Relaxed crystal structures

Y3AlN4 (I4/mmm), relaxed in r2SCAN:
{"group": "I4/mmm", "cell": {"a": 4.8, "c": 9.27}, "sites": [["Y", "2a", 0, 0, 0], ["Y", "4d", 0, 0.5, 0.25], ["Al", "2b", 0, 0, 0.5], ["N", "4c", 0, 0.5, 0], ["N", "4e", 0, 0, 0.2729]]}

Y3AlN4 (P-421c), relaxed in r2SCAN:
{"group": "P-42_1c", "cell": {"a": 5.626, "c": 7.228}, "sites": [["Y", "4d", 0, 0.5, 0.2951], ["Y", "2a", 0, 0, 0], ["Al", "2b", 0, 0, 0.5], ["N", "8e", 0.2496, 0.3013, 0.1034]]}

Y3AlN4 (Cmcm), relaxed in r2SCAN:
{"group": "Cmcm", "cell": {"a": 3.339, "b": 11.287, "c": 11.727}, "sites": [["Y", "4c", 0, 0.386, 0.25], ["Y", "8f", 0, 0.1312, 0.0422], ["Al", "4c", 0, 0.6574, 0.25], ["N", "4c", 0, 0.0633, 0.25], ["N", "8f", 0, 0.2343, 0.6298], ["N", "4b", 0, 0.5, 0]]}

Y3AlN4 (Cmc21), relaxed in r2SCAN:
{"group": "Cmc2_1", "cell": {"a": 3.389, "b": 26.144, "c": 5.008}, "sites": [["Al", "4a", 0, 0.0352, 0], ["N", "4a", 0, 0.0292, 0.3661], ["Y", "4a", 0, 0.582, 0.4611], ["N", "4a", 0, 0.5805, 0.9389], ["Y", "4a", 0, 0.152, 0.9567], ["N", "4a", 0, 0.153, 0.4429], ["Y", "4a", 0, 0.7159, 0.4543], ["N", "4a", 0, 0.7151, 0.9455]]}

Y3AlN4 (Pmn21), relaxed in r2SCAN:
{"group": "Pmn2_1", "cell": {"a": 3.392, "b": 26.185, "c": 4.946}, "sites": [["Al", "2a", 0, 0.0148, 0.4912], ["N", "2a", 0, 0.018, 0.8767], ["Al", "2a", 0, 0.0855, 0], ["N", "2a", 0, 0.0811, 0.3723], ["Y", "2a", 0, 0.8667, 0.9579], ["N", "2a", 0, 0.87, 0.4372], ["Y", "2a", 0, 0.2028, 0.9526], ["N", "2a", 0, 0.2044, 0.4415], ["Y", "2a", 0, 0.7326, 0.9492], ["N", "2a", 0, 0.7336, 0.445], ["Y", "2a", 0, 0.3348, 0.9484], ["N", "2a", 0, 0.3354, 0.4454], ["Y", "2a", 0, 0.5997, 0.9478], ["N", "2a", 0, 0.6002, 0.4461], ["Y", "2a", 0, 0.4671, 0.9476], ["N", "2a", 0, 0.4675, 0.4463]]}

Y3AlN4 (Pca21), relaxed in r2SCAN:
{"group": "Pca2_1", "cell": {"a": 5.03, "b": 17.768, "c": 4.948}, "sites": [["Al", "4a", 0.071, 0.0465, 0], ["N", "4a", 0.0844, 0.0401, 0.3736], ["Y", "4a", -0.0142, 0.1596, 0.4613], ["N", "4a", -0.0125, 0.1572, 0.9506], ["Y", "4a", 0.0051, 0.2954, 0.9585], ["N", "4a", 0.0062, 0.2963, 0.4511], ["Y", "4a", -0.0023, 0.4318, 0.4562], ["N", "4a", -0.0038, 0.4315, 0.9534]]}

Y3AlN4 (Cmc21), relaxed in r2SCAN:
{"group": "Cmc2_1", "cell": {"a": 3.393, "b": 130.653, "c": 4.921}, "sites": [["Al", "4a", 0, 0.0069, 0.9937], ["N", "4a", 0, 0.007, 0.3817], ["Al", "4a", 0, 0.5131, 0.4928], ["N", "4a", 0, 0.513, 0.8816], ["Al", "4a", 0, 0.5269, 0.9947], ["N", "4a", 0, 0.5268, 0.3811], ["Al", "4a", 0, 0.0331, 0.49], ["N", "4a", 0, 0.0333, 0.8791], ["Al", "4a", 0, 0.0471, -0.0004], ["N", "4a", 0, 0.0464, 0.3739], ["Y", "4a", 0, 0.5568, 0.4571], ["N", "4a", 0, 0.556, 0.9365], ["Y", "4a", 0, 0.0707, 0.9517], ["N", "4a", 0, 0.0711, 0.4415], ["Y", "4a", 0, 0.5837, 0.4484], ["N", "4a", 0, 0.5834, 0.9449], ["Y", "4a", 0, 0.0972, 0.9474], ["N", "4a", 0, 0.0973, 0.4454], ["Y", "4a", 0, 0.6103, 0.4468], ["N", "4a", 0, 0.6103, 0.946], ["Y", "4a", 0, 0.1237, 0.9465], ["N", "4a", 0, 0.1238, 0.4461], ["Y", "4a", 0, 0.637, 0.4464], ["N", "4a", 0, 0.6369, 0.9462], ["Y", "4a", 0, 0.1503, 0.9463], ["N", "4a", 0, 0.1503, 0.4463], ["Y", "4a", 0, 0.6636, 0.4463], ["N", "4a", 0, 0.6636, 0.9463], ["Y", "4a", 0, 0.1769, 0.9463], ["N", "4a", 0, 0.1769, 0.4463], ["Y", "4a", 0, 0.6902, 0.4462], ["N", "4a", 0, 0.6902, 0.9463], ["Y", "4a", 0, 0.2035, 0.9462], ["N", "4a", 0, 0.2035, 0.4463], ["Y", "4a", 0, 0.7168, 0.4462], ["N", "4a", 0, 0.7168, 0.9463], ["Y", "4a", 0, 0.2301, 0.9462], ["N", "4a", 0, 0.2301, 0.4463], ["Y", "4a", 0, 0.7434, 0.4462], ["N", "4a", 0, 0.7433, 0.9463]]}

Y3AlN4 (Pmc21), relaxed in r2SCAN:
{"group": "Pmc2_1", "cell": {"a": 44.621, "b": 4.996, "c": 4.918}, "sites": [["Al", "2a", 0, 0.1723, 0], ["N", "2a", 0, 0.1777, 0.3811], ["Al", "4c", 0.0359, 0.3266, 0.5001], ["N", "4c", 0.0364, 0.3239, 0.8805], ["Al", "4c", 0.0726, 0.176, 0.0003], ["N", "4c", 0.071, 0.175, 0.3787], ["Y", "4c", 0.1187, 0.2635, 0.4589], ["N", "4c", 0.1173, 0.2596, 0.9481], ["Y", "4c", 0.1729, 0.2459, 0.955], ["N", "4c", 0.1734, 0.2457, 0.4493], ["Y", "4c", 0.2274, 0.2512, 0.4525], ["N", "4c", 0.2273, 0.2518, 0.9516], ["Y", "4c", 0.2819, 0.2495, 0.952], ["N", "4c", 0.282, 0.249, 0.4516], ["Y", "4c", 0.3365, 0.2503, 0.4518], ["N", "4c", 0.3365, 0.2505, 0.9517], ["Y", "4c", 0.391, 0.2499, 0.9517], ["N", "4c", 0.391, 0.2497, 0.4518], ["Y", "4c", 0.4455, 0.2501, 0.4517], ["N", "4c", 0.4455, 0.2502, 0.9518], ["Y", "2b", 0.5, 0.2499, 0.9517], ["N", "2b", 0.5, 0.2498, 0.4517]]}

Y3AlN4 (Pca21), relaxed in r2SCAN:
{"group": "Pca2_1", "cell": {"a": 4.999, "b": 35.69, "c": 4.921}, "sites": [["Y", "4a", -0.0002, 0.0341, 0], ["Y", "4a", 0.0003, 0.1022, 0.4999], ["Y", "4a", 0.0006, 0.8297, 0.4997], ["Y", "4a", 0.0012, 0.2384, 0.4992], ["Y", "4a", 0.0041, 0.6934, 0.4969], ["Y", "4a", 0.0135, 0.3744, 0.4937], ["Al", "4a", 0.0738, 0.5683, 0.4525], ["Al", "4a", 0.0761, 0.478, 0.4531], ["N", "4a", 0.0006, 0.1022, 1.0002], ["N", "4a", 0.0018, 0.2386, 1.0004], ["N", "4a", 0.001, 0.8297, 1.0004], ["N", "4a", 0.0004, 0.9659, 1.0002], ["N", "4a", 0.0043, 0.694, 0.0028], ["N", "4a", 0.0095, 0.376, 0.0039], ["N", "4a", 0.075, 0.4768, 0.0729], ["N", "4a", 0.0757, 0.5659, 0.0744]]}
